Relaxed structures from a DFT study of the Si adatom on Ni/Si-terminated fluorite NiSi2(331)

They can include metastable forms and reference structures, such as a clean host or a free molecule. Learned potentials proposed many of the starting structures, and made any amorphous part.

A slab (Ni24Si46), relaxed in r2SCAN with the first 30 atoms held:
70
Lattice="5.7128 -8.3005 0 5.7128 8.3005 0 0 0 24" pbc="T T F"
Ni 3.808 -3.495 6.5
Ni 7.617 -3.495 6.5
Ni 5.713 4.806 6.5
Si 1.904 -2.184 6.809
Si 5.713 -2.184 6.809
Si 9.521 -2.184 6.809
Si 1.904 0.437 7.427
Si 5.713 0.437 7.427
Si 9.521 0.437 7.427
Ni 5.713 -6.553 7.736
Ni 3.809 1.748 7.736
Ni 7.617 1.747 7.736
Si 3.808 -5.242 8.045
Si 7.617 -5.242 8.045
Si 5.713 3.058 8.045
Si 3.809 -2.621 8.662
Si 7.617 -2.621 8.662
Si 5.713 5.679 8.662
Ni 1.904 -1.311 8.971
Ni 5.713 -1.311 8.971
Ni 9.521 -1.311 8.971
Si 0 0 9.28
Si 3.808 0 9.28
Si 7.617 0 9.28
Si 5.713 -5.679 9.898
Si 3.809 2.621 9.898
Si 7.617 2.621 9.898
Ni 3.808 -4.369 10.207
Ni 7.617 -4.369 10.207
Ni 5.713 3.932 10.207
Si 5.713 -3.066 10.49
Si 3.808 5.235 10.49
Si 7.617 5.238 10.499
Si 1.905 -0.427 11.13
Si 5.714 -0.421 11.117
Si 9.52 -0.421 11.117
Ni 5.712 -7.403 11.443
Ni 3.809 0.897 11.443
Ni 7.617 0.902 11.45
Si 1.905 2.229 11.8
Si 5.708 2.213 11.794
Si 9.527 2.213 11.794
Si 3.817 -3.506 12.402
Si 7.617 -3.489 12.393
Si 5.704 4.795 12.402
Ni 1.904 -2.188 12.608
Ni 5.709 -2.176 12.57
Ni 9.525 -2.176 12.57
Si 3.814 -0.884 12.987
Si 7.617 -0.905 12.962
Si 5.708 7.417 12.987
Si 5.722 -6.546 13.664
Si 3.8 1.754 13.664
Si 7.618 1.752 13.672
Ni 3.821 -5.22 13.936
Ni 7.617 -5.159 13.945
Ni 5.701 3.08 13.936
Si 5.702 -3.825 14.297
Si 7.617 4.38 14.282
Si 3.82 4.475 14.297
Si 1.905 -1.547 14.835
Si 5.694 -1.408 14.828
Si 9.541 -1.408 14.828
Ni 7.618 -0.085 15.017
Ni 3.761 -0.079 15.075
Ni 5.763 8.222 15.075
Si 5.705 1.183 15.358
Si 9.531 1.183 15.358
Si 1.905 1.401 15.372
Si 1.907 -0.38 16.857

A slab (Ni24Si46), relaxed in r2SCAN with the first 30 atoms held:
70
Lattice="5.7128 -8.3005 0 5.7128 8.3005 0 0 0 24" pbc="T T F"
Ni 3.808 -3.495 6.5
Ni 7.617 -3.495 6.5
Ni 5.713 4.806 6.5
Si 1.904 -2.184 6.809
Si 5.713 -2.184 6.809
Si 9.521 -2.184 6.809
Si 1.904 0.437 7.427
Si 5.713 0.437 7.427
Si 9.521 0.437 7.427
Ni 5.713 -6.553 7.736
Ni 3.809 1.748 7.736
Ni 7.617 1.747 7.736
Si 3.808 -5.242 8.045
Si 7.617 -5.242 8.045
Si 5.713 3.058 8.045
Si 3.809 -2.621 8.662
Si 7.617 -2.621 8.662
Si 5.713 5.679 8.662
Ni 1.904 -1.311 8.971
Ni 5.713 -1.311 8.971
Ni 9.521 -1.311 8.971
Si 0 0 9.28
Si 3.808 0 9.28
Si 7.617 0 9.28
Si 5.713 -5.679 9.898
Si 3.809 2.621 9.898
Si 7.617 2.621 9.898
Ni 3.808 -4.369 10.207
Ni 7.617 -4.369 10.207
Ni 5.713 3.932 10.207
Si 5.716 -3.061 10.528
Si 3.805 5.24 10.528
Si 7.617 5.238 10.502
Si 1.904 -0.411 11.114
Si 5.722 -0.425 11.132
Si 9.512 -0.426 11.132
Ni 5.695 -7.413 11.439
Ni 3.827 0.887 11.439
Ni 7.617 0.906 11.468
Si 1.904 2.196 11.737
Si 5.714 2.235 11.811
Si 9.52 2.235 11.811
Si 7.617 -3.464 12.348
Si 3.797 -3.471 12.392
Si 5.724 4.829 12.392
Ni 5.72 -2.177 12.638
Ni 9.515 -2.177 12.638
Ni 1.904 -2.15 12.579
Si 3.807 -0.877 12.997
Si 7.617 -0.874 13.003
Si 5.715 7.423 12.997
Si 5.715 -6.505 13.636
Si 3.807 1.796 13.635
Si 7.617 1.837 13.682
Ni 7.617 -5.181 13.771
Ni 3.822 -5.146 13.949
Ni 5.7 3.155 13.949
Si 7.617 4.501 14.295
Si 5.74 -3.836 14.462
Si 3.782 4.465 14.463
Si 5.688 -1.296 14.823
Si 9.546 -1.296 14.823
Si 1.904 -1.381 14.853
Ni 0.031 0.008 15.042
Ni 3.778 0.008 15.042
Ni 7.617 0.012 15.039
Si 5.692 1.279 15.362
Si 9.543 1.28 15.362
Si 1.905 1.402 15.433
Si 7.619 -4.473 16.041

A slab (Ni24Si46), relaxed in r2SCAN with the first 30 atoms held:
70
Lattice="5.7128 -8.3005 0 5.7128 8.3005 0 0 0 24" pbc="T T F"
Ni 3.808 -3.495 6.5
Ni 7.617 -3.495 6.5
Ni 5.713 4.806 6.5
Si 1.904 -2.184 6.809
Si 5.713 -2.184 6.809
Si 9.521 -2.184 6.809
Si 1.904 0.437 7.427
Si 5.713 0.437 7.427
Si 9.521 0.437 7.427
Ni 5.713 -6.553 7.736
Ni 3.809 1.748 7.736
Ni 7.617 1.747 7.736
Si 3.808 -5.242 8.045
Si 7.617 -5.242 8.045
Si 5.713 3.058 8.045
Si 3.809 -2.621 8.662
Si 7.617 -2.621 8.662
Si 5.713 5.679 8.662
Ni 1.904 -1.311 8.971
Ni 5.713 -1.311 8.971
Ni 9.521 -1.311 8.971
Si 0 0 9.28
Si 3.808 0 9.28
Si 7.617 0 9.28
Si 5.713 -5.679 9.898
Si 3.809 2.621 9.898
Si 7.617 2.621 9.898
Ni 3.808 -4.369 10.207
Ni 7.617 -4.369 10.207
Ni 5.713 3.932 10.207
Si 5.718 -3.072 10.486
Si 3.808 5.235 10.497
Si 7.611 5.229 10.486
Si 1.898 -0.423 11.122
Si 5.719 -0.423 11.122
Si 9.521 -0.422 11.122
Ni 3.808 0.901 11.44
Ni 5.708 -7.398 11.453
Ni 7.622 0.902 11.453
Si 1.901 2.217 11.805
Si 5.715 2.217 11.805
Si 9.521 2.227 11.809
Si 3.808 -3.488 12.395
Si 7.633 -3.514 12.407
Si 5.697 4.787 12.407
Ni 1.879 -2.194 12.568
Ni 5.737 -2.194 12.568
Ni 9.521 -2.178 12.583
Si 3.808 -0.929 12.913
Si 7.619 -0.892 12.976
Si 5.71 7.408 12.976
Si 5.707 -6.506 13.675
Si 3.808 1.728 13.68
Si 7.622 1.794 13.675
Ni 3.808 -5.161 13.94
Ni 7.628 -5.214 13.948
Ni 5.702 3.087 13.948
Si 5.732 -3.836 14.29
Si 3.808 4.46 14.321
Si 7.597 4.464 14.29
Si 1.867 -1.399 14.828
Si 5.749 -1.398 14.828
Si 9.521 -1.39 14.811
Ni 3.808 -0.173 14.987
Ni 7.613 -0.044 15.035
Ni 5.716 8.256 15.035
Si 9.521 1.244 15.343
Si 1.935 1.214 15.469
Si 5.681 1.214 15.469
Si 3.808 0.944 17.007

A slab (Ni24Si46), relaxed in r2SCAN with the first 30 atoms held:
70
Lattice="5.7128 -8.3005 0 5.7128 8.3005 0 0 0 24" pbc="T T F"
Ni 3.808 -3.495 6.5
Ni 7.617 -3.495 6.5
Ni 5.713 4.806 6.5
Si 1.904 -2.184 6.809
Si 5.713 -2.184 6.809
Si 9.521 -2.184 6.809
Si 1.904 0.437 7.427
Si 5.713 0.437 7.427
Si 9.521 0.437 7.427
Ni 5.713 -6.553 7.736
Ni 3.809 1.748 7.736
Ni 7.617 1.747 7.736
Si 3.808 -5.242 8.045
Si 7.617 -5.242 8.045
Si 5.713 3.058 8.045
Si 3.809 -2.621 8.662
Si 7.617 -2.621 8.662
Si 5.713 5.679 8.662
Ni 1.904 -1.311 8.971
Ni 5.713 -1.311 8.971
Ni 9.521 -1.311 8.971
Si 0 0 9.28
Si 3.808 0 9.28
Si 7.617 0 9.28
Si 5.713 -5.679 9.898
Si 3.809 2.621 9.898
Si 7.617 2.621 9.898
Ni 3.808 -4.369 10.207
Ni 7.617 -4.369 10.207
Ni 5.713 3.932 10.207
Si 5.712 -3.061 10.497
Si 3.815 5.235 10.493
Si 7.616 5.237 10.496
Si 1.893 -0.436 11.119
Si 5.712 -0.419 11.115
Si 9.523 -0.424 11.121
Ni 5.706 -7.406 11.449
Ni 3.794 0.894 11.43
Ni 7.611 0.9 11.464
Si 1.876 2.227 11.769
Si 5.714 2.221 11.833
Si 9.513 2.225 11.803
Si 3.81 -3.497 12.4
Si 7.613 -3.466 12.371
Si 5.723 4.768 12.438
Ni 1.903 -2.188 12.59
Ni 5.712 -2.162 12.583
Ni 9.555 -2.186 12.575
Si 3.812 -0.896 12.959
Si 7.649 -0.916 12.967
Si 5.732 7.412 12.989
Si 5.695 -6.506 13.65
Si 3.746 1.794 13.556
Si 7.609 1.759 13.7
Ni 3.779 -5.183 13.948
Ni 7.569 -5.155 13.883
Ni 5.645 3.067 14.026
Si 5.684 -3.824 14.285
Si 3.775 4.47 14.321
Si 7.595 4.473 14.324
Si 1.967 -1.374 14.822
Si 5.757 -1.411 14.85
Si 9.61 -1.43 14.829
Ni 7.746 -0.132 15.032
Ni 0.072 -0.039 15.046
Ni 3.871 0.014 14.99
Si 9.575 1.222 15.347
Si 1.95 1.279 15.359
Si 5.944 1.019 15.562
Si 4.16 2.35 16.144

A slab (Ni24Si46), relaxed in r2SCAN with the first 30 atoms held:
70
Lattice="5.7128 -8.3005 0 5.7128 8.3005 0 0 0 24" pbc="T T F"
Ni 3.808 -3.495 6.5
Ni 7.617 -3.495 6.5
Ni 5.713 4.806 6.5
Si 1.904 -2.184 6.809
Si 5.713 -2.184 6.809
Si 9.521 -2.184 6.809
Si 1.904 0.437 7.427
Si 5.713 0.437 7.427
Si 9.521 0.437 7.427
Ni 5.713 -6.553 7.736
Ni 3.809 1.748 7.736
Ni 7.617 1.747 7.736
Si 3.808 -5.242 8.045
Si 7.617 -5.242 8.045
Si 5.713 3.058 8.045
Si 3.809 -2.621 8.662
Si 7.617 -2.621 8.662
Si 5.713 5.679 8.662
Ni 1.904 -1.311 8.971
Ni 5.713 -1.311 8.971
Ni 9.521 -1.311 8.971
Si 0 0 9.28
Si 3.808 0 9.28
Si 7.617 0 9.28
Si 5.713 -5.679 9.898
Si 3.809 2.621 9.898
Si 7.617 2.621 9.898
Ni 3.808 -4.369 10.207
Ni 7.617 -4.369 10.207
Ni 5.713 3.932 10.207
Si 5.713 -3.065 10.49
Si 3.809 5.247 10.522
Si 7.617 5.235 10.489
Si 1.906 -0.418 11.118
Si 5.711 -0.418 11.119
Si 9.521 -0.441 11.13
Ni 5.705 -7.413 11.44
Ni 7.625 0.888 11.44
Ni 3.808 0.909 11.454
Si 1.89 2.212 11.783
Si 5.727 2.212 11.783
Si 9.521 2.222 11.797
Si 3.809 -3.493 12.397
Si 7.61 -3.488 12.403
Si 5.721 4.812 12.404
Ni 1.904 -2.179 12.57
Ni 5.714 -2.178 12.571
Ni 9.522 -2.179 12.647
Si 3.809 -0.897 12.966
Si 7.602 -0.885 12.984
Si 5.729 7.415 12.984
Si 5.699 -6.506 13.643
Si 7.631 1.794 13.643
Si 3.808 1.803 13.667
Ni 3.808 -5.182 13.936
Ni 7.588 -5.215 13.9
Ni 5.741 3.085 13.901
Si 5.709 -3.831 14.296
Si 3.809 4.365 14.27
Si 7.62 4.47 14.296
Si 1.912 -1.374 14.815
Si 5.704 -1.374 14.816
Si 9.523 -1.24 14.845
Ni 0.034 0.006 15.019
Ni 3.809 -0.043 15.013
Ni 7.583 0.005 15.02
Si 1.918 1.235 15.336
Si 5.699 1.235 15.337
Si 9.521 1.243 15.37
Si 3.779 5.353 16.405

A slab (Ni24Si46), relaxed in r2SCAN with the first 30 atoms held:
70
Lattice="5.7128 -8.3005 0 5.7128 8.3005 0 0 0 24" pbc="T T F"
Ni 3.808 -3.495 6.5
Ni 7.617 -3.495 6.5
Ni 5.713 4.806 6.5
Si 1.904 -2.184 6.809
Si 5.713 -2.184 6.809
Si 9.521 -2.184 6.809
Si 1.904 0.437 7.427
Si 5.713 0.437 7.427
Si 9.521 0.437 7.427
Ni 5.713 -6.553 7.736
Ni 3.809 1.748 7.736
Ni 7.617 1.747 7.736
Si 3.808 -5.242 8.045
Si 7.617 -5.242 8.045
Si 5.713 3.058 8.045
Si 3.809 -2.621 8.662
Si 7.617 -2.621 8.662
Si 5.713 5.679 8.662
Ni 1.904 -1.311 8.971
Ni 5.713 -1.311 8.971
Ni 9.521 -1.311 8.971
Si 0 0 9.28
Si 3.808 0 9.28
Si 7.617 0 9.28
Si 5.713 -5.679 9.898
Si 3.809 2.621 9.898
Si 7.617 2.621 9.898
Ni 3.808 -4.369 10.207
Ni 7.617 -4.369 10.207
Ni 5.713 3.932 10.207
Si 5.714 -3.06 10.51
Si 3.808 5.241 10.51
Si 7.617 5.227 10.482
Si 1.904 -0.424 11.113
Si 5.716 -0.431 11.133
Si 9.518 -0.431 11.133
Ni 5.713 -7.405 11.438
Ni 3.808 0.896 11.438
Ni 7.617 0.908 11.429
Si 1.904 2.212 11.789
Si 5.713 2.222 11.801
Si 9.522 2.222 11.801
Si 3.806 -3.5 12.399
Si 7.617 -3.498 12.403
Si 5.716 4.801 12.399
Ni 1.904 -2.19 12.558
Ni 5.717 -2.182 12.629
Ni 9.517 -2.182 12.629
Si 7.617 -0.862 12.947
Si 3.788 -0.9 12.951
Si 5.733 7.401 12.951
Si 5.71 -6.549 13.658
Si 3.811 1.751 13.658
Si 7.617 1.777 13.654
Ni 3.812 -5.196 13.946
Ni 7.617 -5.222 13.925
Ni 5.71 3.104 13.946
Si 5.722 -3.879 14.269
Si 3.8 4.422 14.269
Si 7.617 4.465 14.293
Si 1.904 -1.414 14.812
Si 5.689 -1.421 14.925
Si 9.545 -1.421 14.925
Ni 3.815 -0.09 15.016
Ni 7.617 -0.049 15.023
Ni 5.707 8.21 15.016
Si 1.904 1.18 15.328
Si 5.7 1.198 15.358
Si 9.534 1.198 15.358
Si 7.617 -1.866 16.44
